Relaxed point defects in Nb2Mn2FeSi (C2/m)

Each is one defect in a periodic cell, named by the atoms that it adds and removes. Nearby atoms may have rearranged, and its site needn't be the most stable one. Unless it was free, the lattice is the bulk crystal's, which may come from another functional.

One Nb vacancy (Fe8Mn16Nb15Si8, net moment 2.7 μB), relaxed in r2SCAN:
47
Lattice="-8.3548 -4.9145 0.0092 8.3548 -4.9145 -0.0092 -5.5788 0 7.9411" pbc="T T T"
Si -4.166 -7.371 0.014
Si -4.163 -2.453 0.009
Mn -5.482 -4.904 0.405
Nb -1.384 -7.401 0.497
Nb 2.787 -4.91 0.49
Nb -1.416 -2.472 0.475
Mn -3.481 -8.6 1.995
Fe -5.614 -7.248 1.963
Mn -3.472 -6.138 1.979
Mn 0.699 -6.148 1.99
Mn 4.864 -6.142 1.987
Fe -1.376 -4.909 1.994
Mn -7.604 -3.829 2.004
Mn -3.476 -3.687 1.984
Mn 0.657 -3.589 1.976
Fe -5.57 -2.483 1.976
Fe -1.36 -0.126 1.996
Nb -1.387 -7.382 3.47
Nb -5.523 -4.899 3.465
Nb 2.779 -4.901 3.459
Nb -1.44 -2.449 3.495
Si -6.964 -7.341 3.967
Si -11.147 -4.913 3.995
Si -2.785 -4.914 3.976
Si -6.958 -2.472 3.973
Nb -4.179 -7.381 4.481
Nb -8.368 -4.899 4.531
Nb -0.003 -4.911 4.461
Nb -4.184 -2.446 4.491
Mn 2.089 -3.687 5.941
Fe -8.358 -7.37 5.963
Mn -2.089 -6.15 5.953
Mn -10.445 -6.141 5.976
Mn -6.266 -6.144 5.964
Fe -12.535 -4.914 5.983
Fe -4.175 -4.915 5.97
Mn -10.444 -3.684 5.966
Mn -6.264 -3.688 5.968
Mn -2.092 -3.678 5.962
Fe -8.356 -2.465 5.958
Mn -6.264 -1.229 5.955
Nb -0.016 -4.913 7.435
Nb -4.158 -2.446 7.446
Nb -4.161 -7.418 7.474
Nb -8.351 -4.931 7.476
Si -5.566 -4.916 7.94
Si -5.593 -0.019 7.935

One Mn vacancy (Fe8Mn15Nb16Si8, net moment 1.7 μB), relaxed in r2SCAN:
47
Lattice="-8.3548 -4.9145 0.0092 8.3548 -4.9145 -0.0092 -5.5788 0 7.9411" pbc="T T T"
Si -0.003 -9.808 0.013
Si 4.172 -2.457 -0.005
Nb -1.429 -7.343 0.476
Nb -5.526 -4.904 0.488
Nb 2.781 -4.914 0.49
Nb -1.391 -2.442 0.496
Fe -1.369 -9.746 1.995
Mn 0.663 -6.238 1.966
Mn -3.483 -6.143 1.988
Mn -7.63 -6.048 2.009
Fe -1.388 -4.917 1.985
Mn -3.471 -3.681 1.988
Mn 0.694 -3.686 1.983
Mn 4.859 -3.691 1.978
Fe -5.598 -2.54 1.98
Fe 2.776 -2.455 1.981
Mn -3.483 -1.229 1.988
Nb -1.441 -7.383 3.488
Nb -5.538 -4.943 3.499
Nb 2.779 -4.93 3.47
Nb -1.393 -2.458 3.476
Si -2.784 -4.915 3.971
Si -6.964 -2.479 3.962
Si 1.387 -2.46 3.967
Si -2.795 -0.006 3.974
Nb -4.187 -7.386 4.472
Nb -8.373 -4.938 4.502
Nb -0.006 -4.921 4.456
Nb -4.178 -2.457 4.468
Fe -0.007 -7.373 5.943
Mn -6.274 -8.6 5.966
Fe -8.362 -7.369 5.96
Mn -6.273 -6.143 5.958
Mn -2.094 -6.144 5.953
Fe -12.539 -4.914 5.974
Fe -4.183 -4.918 5.956
Mn -10.45 -3.686 5.963
Mn -6.272 -3.686 5.951
Mn -2.095 -3.686 5.954
Mn -6.273 -1.229 5.958
Mn -2.097 -1.228 5.954
Nb -4.172 -7.348 7.414
Nb -8.359 -4.901 7.444
Nb -0.013 -4.915 7.439
Nb -4.185 -2.451 7.451
Si -1.396 -7.365 7.933
Si -5.578 -4.911 7.94

One Fe vacancy (Fe7Mn16Nb16Si8, net moment 1.3 μB), relaxed in r2SCAN:
47
Lattice="-8.3548 -4.9145 0.0092 8.3548 -4.9145 -0.0092 -5.5788 0 7.9411" pbc="T T T"
Si -0.002 -4.915 0
Si 8.334 -4.915 -0.003
Nb -1.414 -7.317 0.473
Nb -5.584 -4.915 0.497
Nb 2.778 -4.915 0.491
Nb -1.414 -2.512 0.473
Mn -3.41 -8.601 1.976
Mn 0.621 -8.601 1.994
Mn -3.489 -6.143 1.983
Mn 0.699 -6.143 1.988
Fe -1.395 -4.915 1.985
Mn -3.489 -3.686 1.983
Mn 0.699 -3.686 1.988
Fe -5.572 -2.457 1.99
Fe 2.783 -2.457 1.981
Mn -3.41 -1.228 1.976
Mn 0.621 -1.228 1.994
Nb -1.375 -7.317 3.498
Nb -5.568 -4.915 3.48
Nb 2.795 -4.915 3.473
Nb -1.375 -2.512 3.498
Si -6.958 -7.368 3.977
Si -11.123 -4.915 3.974
Si -2.788 -4.915 3.971
Si -6.958 -2.461 3.977
Nb -4.183 -7.368 4.465
Nb -8.33 -4.915 4.5
Nb 0.01 -4.915 4.487
Nb -4.183 -2.462 4.465
Mn -2.098 -8.598 5.949
Mn -2.098 -1.231 5.949
Mn -6.27 -8.598 5.963
Mn -6.269 -6.143 5.955
Mn -2.099 -6.143 5.957
Fe -4.184 -4.915 5.956
Mn -6.269 -3.686 5.955
Mn -2.099 -3.686 5.957
Fe -8.361 -2.457 5.96
Fe -0.007 -2.457 5.951
Mn -6.27 -1.231 5.963
Fe -4.184 0 5.956
Nb -4.185 -7.368 7.447
Nb -8.379 -4.915 7.425
Nb -0.038 -4.915 7.412
Nb -4.185 -2.462 7.447
Si -1.41 -7.368 7.935
Si -1.41 -2.461 7.935

One Si vacancy (Fe8Mn16Nb16Si7), relaxed in r2SCAN:
47
Lattice="-8.3548 -4.9145 0.0092 8.3548 -4.9145 -0.0092 -5.5788 0 7.9411" pbc="T T T"
Si 0 -4.915 0
Si -4.177 -2.457 0.005
Si 4.177 -2.457 -0.005
Nb -1.421 -7.318 0.489
Nb -5.542 -4.915 0.485
Nb 2.795 -4.915 0.495
Nb -1.421 -2.511 0.489
Mn 0.678 -8.609 1.901
Fe 6.962 -4.915 1.894
Mn 0.678 -1.22 1.901
Mn -3.482 -8.598 1.992
Fe 2.781 -7.371 1.982
Mn -3.486 -6.144 1.992
Mn 0.698 -6.141 1.992
Fe -1.391 -4.915 1.991
Mn -3.486 -3.685 1.992
Mn 0.698 -3.688 1.992
Fe 2.781 -2.458 1.982
Mn -3.482 -1.231 1.992
Nb -1.4 -7.359 3.464
Nb -5.577 -4.915 3.459
Nb 2.79 -4.915 3.482
Nb -1.4 -2.47 3.464
Si -2.79 -4.915 3.971
Si -6.967 -2.457 3.975
Si 1.388 -2.457 3.966
Si -2.79 0 3.971
Nb -4.179 -7.359 4.478
Nb -8.369 -4.915 4.459
Nb -0.002 -4.915 4.482
Nb -4.179 -2.47 4.478
Mn -2.097 -8.598 5.949
Mn -6.276 -6.141 5.949
Mn -2.092 -6.144 5.949
Mn -6.276 -3.688 5.949
Mn -2.092 -3.685 5.949
Mn -2.097 -1.231 5.949
Mn -6.257 -8.61 6.04
Fe -8.36 -7.371 5.959
Fe -12.54 -4.915 6.048
Fe -4.188 -4.915 5.95
Fe -8.36 -2.458 5.959
Mn -6.257 -1.22 6.04
Nb -8.374 -4.915 7.446
Nb -4.157 -7.318 7.452
Nb -0.037 -4.915 7.456
Nb -4.157 -2.511 7.452
